Relaxed point defects in Mg7Si8O24 (C2/m)

Each is one defect in a periodic cell, named by the atoms that it adds and removes. Nearby atoms may have rearranged, and its site needn't be the most stable one. Unless it was free, the lattice is the bulk crystal's, which may come from another functional.

O in place of one Si atom (Mg14O49Si15, charge -3, atomic moments summing to 2.6 μB), loosely relaxed in r2SCAN:
78
Lattice="9.611 0 -0.0463 4.8055 9.0602 -0.0232 -1.8295 0 10.3763" pbc="T T T"
O 10.906 7.296 -0.006
O 3.324 2.186 0.054
O 8.03 6.854 0.071
O 11.755 5.352 0.592
O 0.903 1.661 1.006
O 5.612 7.425 0.983
O 5.793 4.477 1.108
Si 6.653 3.133 1.216
O 10.89 4.422 1.186
Si 2.481 1.534 1.269
Si 7.196 7.534 1.273
O 3.339 5.617 1.434
O 7.719 9.056 1.414
O 8.26 3.294 1.467
O 8.354 0.08 1.564
O 5.861 2.443 2.518
Mg 4.177 7.524 2.546
Mg 9.175 1.587 2.555
O 2.92 2.365 2.614
Mg 4.385 4.245 2.588
Mg 9.326 4.831 2.615
O 7.549 6.733 2.623
O 10.259 6.435 2.977
O 5.088 9.032 3.497
O 5.698 0.02 3.646
O 10.159 3.183 3.59
O 5.254 5.817 3.589
Si 6.223 1.523 3.84
Si 2.146 3.065 3.914
O 7.722 4.58 3.925
Si 6.861 5.932 3.864
Si 10.862 7.497 3.948
O 7.802 1.637 4.116
O 3.007 4.393 4.055
O 12.499 7.427 4.096
O 5.426 2.225 5.075
Mg 8.7 3.261 5.109
Mg 3.832 5.856 5.125
Mg 13.457 9.042 5.087
O 2.391 2.139 5.228
O 7.122 6.765 5.24
O 10.234 7.243 5.455
O -0.018 1.639 6.181
O 9.639 4.681 6.206
O 4.744 7.427 6.174
O 4.88 4.524 6.261
Si 1.558 1.486 6.445
Si 5.695 3.154 6.381
Si 6.325 7.491 6.437
Si 10.453 6.038 6.497
O 6.843 9.015 6.58
O 7.293 3.252 6.672
O 2.454 5.85 6.746
O 7.465 0.032 6.787
Mg 8.275 1.574 7.722
O 4.912 2.522 7.717
Mg 3.515 4.399 7.724
Mg 8.308 4.735 7.743
O 1.975 2.302 7.796
O 6.754 6.688 7.795
Mg 3.392 7.511 7.765
O 9.653 6.491 7.895
O 4.863 0.06 8.678
O 4.206 9.055 8.714
O 9.273 3.22 8.77
O 4.438 5.839 8.808
Si 5.328 1.571 8.999
Si 1.266 3.062 9.08
Si 6.035 5.982 9.105
Si 10.017 7.576 9.113
O 2.155 4.384 9.153
O 6.925 4.647 9.213
O 6.911 1.67 9.269
O 11.624 7.422 9.316
Mg 7.756 0 10.311
O 4.557 2.194 10.282
Mg 7.817 3.213 10.293
Mg 2.987 5.807 10.309

O in place of one Si atom (Mg14O49Si15, charge -5, atomic moments summing to 0.8 μB), loosely relaxed in r2SCAN:
78
Lattice="9.611 0 -0.0463 4.8055 9.0602 -0.0232 -1.8295 0 10.3763" pbc="T T T"
O 3.332 2.207 0.09
O 8.002 6.798 0.136
O 11.711 5.385 0.693
O 0.902 1.648 1.042
O 5.587 7.42 1.02
O 5.807 4.471 1.104
Si 6.668 3.126 1.198
O 10.927 4.307 1.231
Si 2.479 1.524 1.282
Si 7.17 7.535 1.297
O 8.291 0.11 1.44
O 7.725 9.048 1.414
O 8.267 3.299 1.456
O 3.385 5.588 1.453
O 5.868 2.426 2.492
Mg 4.163 7.656 2.525
Mg 9.19 1.46 2.565
Mg 4.397 4.272 2.587
Mg 9.39 4.773 2.587
O 2.934 2.312 2.652
O 7.523 6.794 2.68
O 10.234 6.438 2.933
O 5.7 0.021 3.637
O 10.174 3.147 3.621
O 5.287 5.757 3.641
O 5.126 9.01 3.63
Si 6.236 1.523 3.829
Si 2.159 3.036 3.932
O 7.782 4.599 3.918
Si 6.884 5.93 3.893
Si 10.856 7.486 3.91
O 12.489 7.402 4.048
O 7.812 1.657 4.083
O 3.008 4.374 4.061
O 5.433 2.262 5.042
Mg 8.712 3.247 5.113
Mg 3.83 5.872 5.112
Mg 13.445 9.042 5.088
O 2.416 2.141 5.27
O 7.124 6.731 5.294
O 10.208 7.203 5.396
O -0.007 1.66 6.214
O 4.866 4.539 6.248
O 9.668 4.658 6.205
O 4.728 7.413 6.207
Si 5.703 3.18 6.361
Si 1.56 1.476 6.468
Si 10.454 6.038 6.473
Si 6.305 7.48 6.465
O 7.406 0.075 6.629
O 7.293 3.316 6.638
O 6.838 9.001 6.593
O 2.453 5.862 6.722
Mg 8.289 1.423 7.732
O 4.924 2.56 7.695
Mg 3.527 4.455 7.725
O 1.985 2.263 7.833
Mg 8.335 4.73 7.76
O 9.64 6.513 7.835
O 6.735 6.697 7.83
Mg 3.341 7.679 7.753
O 4.913 0.106 8.562
O 9.29 3.222 8.78
O 4.446 5.811 8.844
O 4.255 9.038 8.864
Si 5.356 1.591 8.964
Si 1.273 3.054 9.096
O 2.162 4.378 9.142
Si 6.037 5.976 9.14
Si 9.949 7.612 9.086
O 6.932 1.713 9.236
O 6.945 4.649 9.224
O 11.57 7.423 9.292
O 4.568 2.217 10.241
O 8.892 7.36 10.198
Mg 7.85 3.208 10.307
Mg 2.948 5.825 10.312
Mg 12.54 9.055 10.282

O in place of one Si atom (Mg14O49Si15, charge -7, atomic moments summing to 0.9 μB), loosely relaxed in r2SCAN:
78
Lattice="9.611 0 -0.0463 4.8055 9.0602 -0.0232 -1.8295 0 10.3763" pbc="T T T"
Mg 9.635 3.15 0.013
O 3.343 2.101 0.116
O 8.05 6.821 0.099
O 11.488 4.084 0.337
Si 11.519 5.64 0.83
O 5.909 4.674 1.018
O 0.903 1.612 1.064
O 5.68 7.432 1.061
Si 6.662 3.273 1.244
O 8.264 0.083 1.284
Si 2.479 1.474 1.341
Si 7.259 7.501 1.333
O 3.426 5.926 1.437
O 8.25 3.221 1.492
O 7.758 9.011 1.456
O 10.31 5.823 1.794
Mg 9.024 1.446 2.49
Mg 4.199 7.777 2.454
O 5.813 2.899 2.616
Mg 4.498 4.557 2.556
O 2.812 2.239 2.734
O 7.654 6.726 2.713
O 5.293 0.416 3.104
Mg 9.522 5.209 3.33
O 0.27 0.078 3.659
Si 6.028 1.617 3.726
O 10.191 3.328 3.758
O 5.378 5.823 3.779
O 11.529 7.816 3.825
O 7.644 1.686 4.048
Si 2.171 3.063 3.992
O 3.097 4.374 3.976
Si 6.948 6.035 4.025
O 3.22 7.313 4.127
O 7.788 4.686 4.185
O 10.111 6.302 4.762
Mg 8.545 0.023 5.077
O 5.299 2.193 5.094
Mg 8.625 3.162 5.184
Mg 3.879 5.779 5.219
O 7.202 6.986 5.322
O 2.389 2.271 5.407
O -0.041 1.661 6.248
Si 10.404 5.926 6.253
O 4.8 7.381 6.28
Si 5.567 3.008 6.446
O 4.736 4.383 6.407
O 9.557 4.567 6.544
Si 1.516 1.624 6.627
O 2.397 5.769 6.648
Si 6.353 7.595 6.556
O 7.396 0.016 6.657
O 7.159 3.182 6.681
O 2.009 0.071 6.817
O 9.804 7.017 7.353
Mg 3.44 7.677 7.731
Mg 8.276 1.34 7.777
O 4.851 2.292 7.762
Mg 3.269 4.341 7.774
Mg 8.138 4.455 7.814
O 1.896 2.526 7.931
O 6.791 6.675 7.861
O 9.121 2.99 8.719
O 4.416 5.817 8.798
Si 10.153 7.54 8.844
O 4.334 8.996 8.887
O 9.561 9.048 8.983
Si 5.993 5.957 9.133
Si 5.289 1.512 9.151
O 11.716 7.441 9.184
O 6.875 1.634 9.288
O 2.031 4.515 9.278
O 6.833 4.587 9.272
Si 1.019 3.239 9.393
O 9.376 6.544 9.853
O 4.503 2.299 10.332
Mg 3.01 5.935 10.302
Mg -1.789 0.009 10.354
